Relaxed point defects in CaGd4O7 (P-1)

Each is one defect in a periodic cell, named by the atoms that it adds and removes. Nearby atoms may have rearranged, and its site needn't be the most stable one. Unless it was free, the lattice is the bulk crystal's, which may come from another functional.

One interstitial Si atom (Ca8Gd32O56Si, net moment 28 μB), relaxed in r2SCAN with the lattice free:
97
Lattice="-7.2431 9.2116 0.0188 -7.2653 -9.2166 -0.0599 9.0968 -14.8793 10.8482" pbc="T T T"
O -4.529 -1.087 0.042
O -0.986 -1.042 0.007
O -13.575 1.061 0.001
O -9.982 1.08 0.004
O -2.754 1.157 0.041
Gd -9.978 -5.929 0.629
Gd -9.885 3.248 0.57
Ca -6.367 -5.984 0.661
Ca -6.329 3.245 0.708
O -6.231 -3.558 0.916
O -2.836 -3.598 0.932
O -10.09 -3.48 0.953
O -6.355 5.8 1.114
Gd -6.415 -10.101 1.224
Gd -9.903 -0.945 1.247
Gd -6.408 -0.674 1.342
Gd -2.713 -0.67 1.413
O -0.937 -5.874 2.029
O -8.193 -5.835 2.028
O -4.486 3.403 2.039
O -4.45 -5.872 2.484
Gd -4.637 -3.479 2.496
Gd -11.802 -3.686 2.718
O -4.586 -10.589 2.816
O -8.036 -1.638 2.838
O -2.475 -8.758 2.928
Gd -0.87 -3.786 2.944
O -6.605 -8.634 2.958
O -1.151 -1.601 2.981
O -4.431 -1.368 3.003
Gd -8.116 -3.809 3.108
O -6.4 0.775 3.08
O -2.68 0.881 3.127
Ca -4.523 -8.196 3.299
Gd -8.151 -7.354 3.705
Ca -4.578 1.894 3.73
Gd -0.994 -7.391 3.757
Si -3.546 -5.79 3.953
O -2.974 -4.181 3.997
O -2.853 -12.68 4.118
O -6.142 -3.449 4.129
O 0.982 -3.466 4.154
Gd -6.461 -10.4 4.64
Gd -2.618 -10.416 4.648
Gd -6.327 -1.084 4.658
Gd -2.731 -0.941 4.735
O -8.132 -5.631 5.198
O -4.586 -5.748 5.27
O -4.572 -9.142 5.386
O -0.748 -5.77 5.389
O 2.758 -5.769 5.45
O -0.902 -9.1 5.472
O -8.184 -9.019 5.456
O 2.706 -8.982 5.505
Gd 0.866 -13.655 6.142
Gd -2.691 -13.721 6.163
Gd 0.951 -4.531 6.201
Gd -2.525 -4.477 6.35
O -6.256 -11.385 6.676
O -2.796 -11.39 6.71
O 1.033 -11.346 6.684
O -2.793 -2.151 6.675
Gd -4.484 -7.488 6.966
Ca -0.85 -16.647 7.121
Ca -0.832 -7.457 7.129
Gd 2.746 -7.408 7.139
O 1.02 -15.586 7.615
O -2.7 -15.633 7.737
O -2.717 -6.438 7.768
O 0.97 -6.372 7.825
O -0.871 -13.378 7.895
O 2.814 -13.383 7.939
Gd -0.872 -11.101 7.854
Gd 6.374 -11.089 7.935
O -4.488 -13.4 7.955
O -0.911 -4.146 7.983
Gd -4.544 -11.166 8.057
Gd 2.734 -11.15 8.082
O -0.894 -18.22 8.731
O -4.469 -8.962 8.68
O -0.896 -9.027 8.741
O 2.768 -8.981 8.804
Gd 0.951 -14.102 9.428
Gd -2.697 -14.096 9.466
Gd 4.546 -14.109 9.518
Gd 0.958 -4.848 9.538
O 0.894 -20.62 9.749
O 0.842 -11.42 9.793
O 4.621 -11.293 9.789
O -2.647 -11.321 9.876
Gd 4.569 -18.048 10.011
Gd -2.675 -18.096 10.052
Ca 0.971 -18.132 10.141
Ca 0.896 -8.859 10.172
O 0.983 -15.953 10.746
O -2.696 -15.99 10.758
O 2.743 -13.767 10.82
